Relaxed point defects in Zr3N4 (Pnma)

Each is one defect in a periodic cell, named by the atoms that it adds and removes. Nearby atoms may have rearranged, and its site needn't be the most stable one. Unless it was free, the lattice is the bulk crystal's, which may come from another functional.

Te in place of one Zr atom (N48TeZr35, charge +2), loosely relaxed in r2SCAN:
84
Lattice="9.7969 0 0 0 9.8461 0 0 0 10.8171" pbc="T T T"
N 8.39 4.119 0.204
N 8.389 7.367 0.206
N 8.598 0.818 0.288
N 5.93 2.429 0.29
N 5.905 5.741 0.302
N 5.93 9.055 0.291
Zr 3.85 2.459 1.008
Zr 3.847 5.741 1.008
Zr 3.852 9.024 1.008
Te 0.67 0.823 1.307
Zr 0.681 4.119 1.353
Zr 0.68 7.367 1.355
Zr 7.52 2.464 1.623
Zr 7.533 5.737 1.572
Zr 7.527 9.009 1.615
N 2.488 0.816 2.239
N 2.572 4.096 2.328
N 2.571 7.385 2.329
N 9.756 2.379 2.391
N 9.761 9.107 2.39
N 9.781 5.739 2.457
N 4.83 2.45 2.963
N 4.862 5.745 2.955
N 4.826 9.039 2.964
N 7.478 0.82 3.094
N 7.507 4.08 3.086
N 7.508 7.407 3.087
Zr 2.656 2.49 3.848
Zr 2.617 5.74 3.806
Zr 2.65 8.992 3.843
Zr 5.581 4.108 4.045
Zr 5.579 7.385 4.047
Zr 5.573 0.82 4.067
Zr 8.742 2.452 4.407
Zr 8.752 5.746 4.409
Zr 8.742 9.039 4.407
N 0.996 2.465 5.096
N 1.01 5.745 5.123
N 0.997 9.022 5.097
N 3.484 0.823 5.178
N 3.492 4.09 5.195
N 3.495 7.393 5.195
N 6.297 2.462 5.61
N 6.292 5.743 5.594
N 6.299 9.028 5.61
N 8.783 0.823 5.715
N 8.785 4.102 5.721
N 8.784 7.391 5.72
Zr 1.04 0.821 6.406
Zr 1.035 4.096 6.421
Zr 1.036 7.391 6.424
Zr 4.222 2.471 6.754
Zr 4.236 5.747 6.753
Zr 4.222 9.016 6.753
Zr 7.162 0.827 7.004
Zr 7.145 4.105 6.994
Zr 7.149 7.392 6.998
N 2.32 2.472 7.738
N 2.319 9.018 7.736
N 4.906 0.82 7.841
N 2.342 5.747 7.754
N 4.944 4.105 7.851
N 4.947 7.385 7.851
N 0.054 0.823 8.362
N 0.089 4.096 8.411
N 0.081 7.391 8.406
N 7.216 2.457 8.501
N 7.227 5.745 8.488
N 7.217 9.036 8.501
Zr 2.288 0.83 9.181
Zr 2.282 4.136 9.198
Zr 2.28 7.379 9.208
Zr 9.119 2.474 9.447
Zr 9.123 9.025 9.443
Zr 9.105 5.748 9.483
Zr 5.864 0.819 9.766
Zr 5.952 4.096 9.809
Zr 5.955 7.385 9.81
N 3.873 0.817 10.511
N 3.888 4.087 10.517
N 3.892 7.391 10.518
N 1.418 5.741 10.641
N 1.388 2.372 10.688
N 1.391 9.088 10.675

Te in place of one Zr atom (N48TeZr35), loosely relaxed in r2SCAN:
84
Lattice="9.7969 0 0 0 9.8461 0 0 0 10.8171" pbc="T T T"
N 8.185 0.821 0.133
N 8.387 4.098 0.177
N 8.387 7.394 0.179
N 5.866 2.485 0.299
N 5.926 5.745 0.304
N 5.867 9.002 0.299
Zr 3.832 2.49 0.998
Zr 3.883 5.745 1.004
Zr 3.832 9 0.998
Zr 0.704 4.109 1.278
Zr 0.707 7.375 1.276
Te 0.688 0.819 1.502
Zr 7.496 2.442 1.582
Zr 7.578 5.736 1.56
Zr 7.499 9.028 1.58
N 2.574 4.085 2.315
N 2.576 7.396 2.314
N 2.53 0.82 2.371
N 9.712 2.444 2.426
N 9.749 5.743 2.392
N 9.719 9.039 2.429
N 4.845 2.453 2.962
N 4.839 5.743 2.975
N 4.842 9.036 2.963
N 7.481 0.82 3.093
N 7.486 4.099 3.07
N 7.484 7.388 3.069
Zr 2.63 5.74 3.777
Zr 2.692 2.486 3.878
Zr 2.687 8.994 3.875
Zr 5.585 0.822 4.066
Zr 5.603 4.111 4.055
Zr 5.601 7.38 4.053
Zr 8.736 2.452 4.408
Zr 8.762 5.744 4.353
Zr 8.736 9.037 4.407
N 1.004 2.446 5.091
N 1.01 5.745 5.072
N 1.005 9.039 5.093
N 3.527 0.821 5.218
N 3.497 4.094 5.195
N 3.502 7.393 5.194
N 6.316 2.463 5.606
N 6.3 5.742 5.588
N 6.314 9.023 5.605
N 8.787 0.822 5.74
N 8.789 4.111 5.676
N 8.785 7.381 5.675
Zr 1.051 0.82 6.434
Zr 1.047 4.106 6.401
Zr 1.04 7.381 6.402
Zr 4.223 5.742 6.741
Zr 4.242 2.455 6.786
Zr 4.239 9.031 6.783
Zr 7.157 0.825 7.023
Zr 7.193 4.108 7.001
Zr 7.188 7.39 6.999
N 2.325 2.447 7.713
N 2.301 5.743 7.667
N 2.325 9.042 7.712
N 4.944 4.112 7.847
N 4.942 7.375 7.846
N 4.956 0.819 7.873
N -0.001 4.102 8.315
N 0.003 7.387 8.316
N 0.071 0.822 8.424
N 7.216 2.472 8.486
N 7.206 5.747 8.484
N 7.218 9.019 8.484
Zr 2.216 0.832 9.242
Zr 2.287 4.116 9.2
Zr 2.289 7.388 9.195
Zr 9.125 5.746 9.41
Zr 9.111 2.477 9.482
Zr 9.112 9.016 9.483
Zr 5.962 0.819 9.841
Zr 5.949 4.11 9.795
Zr 5.948 7.375 9.794
N 3.839 0.82 10.546
N 1.427 2.633 10.527
N 3.904 4.131 10.498
N 3.903 7.356 10.497
N 1.424 8.849 10.527
N 1.391 5.74 10.596

Te in place of one Zr atom (N48TeZr35, charge +1, atomic moments summing to 0.8 μB), loosely relaxed in r2SCAN:
84
Lattice="9.7969 0 0 0 9.8461 0 0 0 10.8171" pbc="T T T"
N 8.352 0.82 0.195
N 8.387 4.11 0.19
N 8.387 7.381 0.19
N 5.889 2.463 0.289
N 5.916 5.745 0.303
N 5.888 9.026 0.29
Zr 3.831 2.477 0.993
Zr 3.868 5.744 1.003
Zr 3.832 9.012 0.993
Zr 0.693 4.116 1.305
Zr 0.694 7.365 1.305
Te 0.663 0.818 1.424
Zr 7.494 2.451 1.6
Zr 7.56 5.735 1.557
Zr 7.498 9.021 1.595
N 2.506 0.818 2.296
N 2.569 4.086 2.318
N 2.569 7.394 2.318
N 9.717 2.412 2.397
N 9.771 5.741 2.422
N 9.721 9.071 2.399
N 4.84 2.453 2.956
N 4.844 5.744 2.966
N 4.838 9.036 2.957
N 7.477 0.82 3.094
N 7.497 4.091 3.076
N 7.497 7.396 3.076
Zr 2.619 5.739 3.781
Zr 2.685 2.492 3.868
Zr 2.679 8.989 3.864
Zr 5.592 7.378 4.049
Zr 5.576 0.821 4.064
Zr 5.595 4.113 4.051
Zr 8.737 2.45 4.408
Zr 8.757 5.744 4.375
Zr 8.734 9.039 4.408
N 0.999 2.452 5.084
N 1.01 5.744 5.093
N 0.999 9.033 5.085
N 3.51 0.82 5.19
N 3.493 4.088 5.192
N 3.497 7.396 5.189
N 6.309 2.462 5.606
N 6.294 5.742 5.586
N 6.309 9.026 5.604
N 8.786 0.822 5.73
N 8.787 4.106 5.691
N 8.784 7.386 5.692
Zr 1.047 0.82 6.417
Zr 1.043 4.101 6.407
Zr 1.038 7.386 6.408
Zr 4.227 5.744 6.746
Zr 4.236 2.465 6.771
Zr 4.233 9.023 6.77
Zr 7.157 0.825 7.01
Zr 7.179 4.108 7.001
Zr 7.174 7.39 6.998
N 2.322 2.463 7.714
N 2.318 5.744 7.706
N 2.322 9.026 7.713
N 4.947 4.109 7.844
N 4.945 7.379 7.843
N 4.931 0.82 7.86
N 0.03 4.101 8.347
N 0.033 7.388 8.349
N 0.067 0.823 8.397
N 7.215 2.464 8.49
N 7.213 5.747 8.484
N 7.216 9.027 8.488
Zr 2.253 0.829 9.202
Zr 2.277 4.118 9.202
Zr 2.279 7.385 9.2
Zr 9.116 5.748 9.437
Zr 9.116 2.476 9.465
Zr 9.115 9.022 9.464
Zr 5.923 0.82 9.804
Zr 5.95 4.106 9.798
Zr 5.948 7.38 9.798
N 3.859 0.82 10.521
N 3.897 4.117 10.5
N 3.897 7.369 10.501
N 1.427 2.54 10.58
N 1.396 5.74 10.614
N 1.424 8.943 10.58
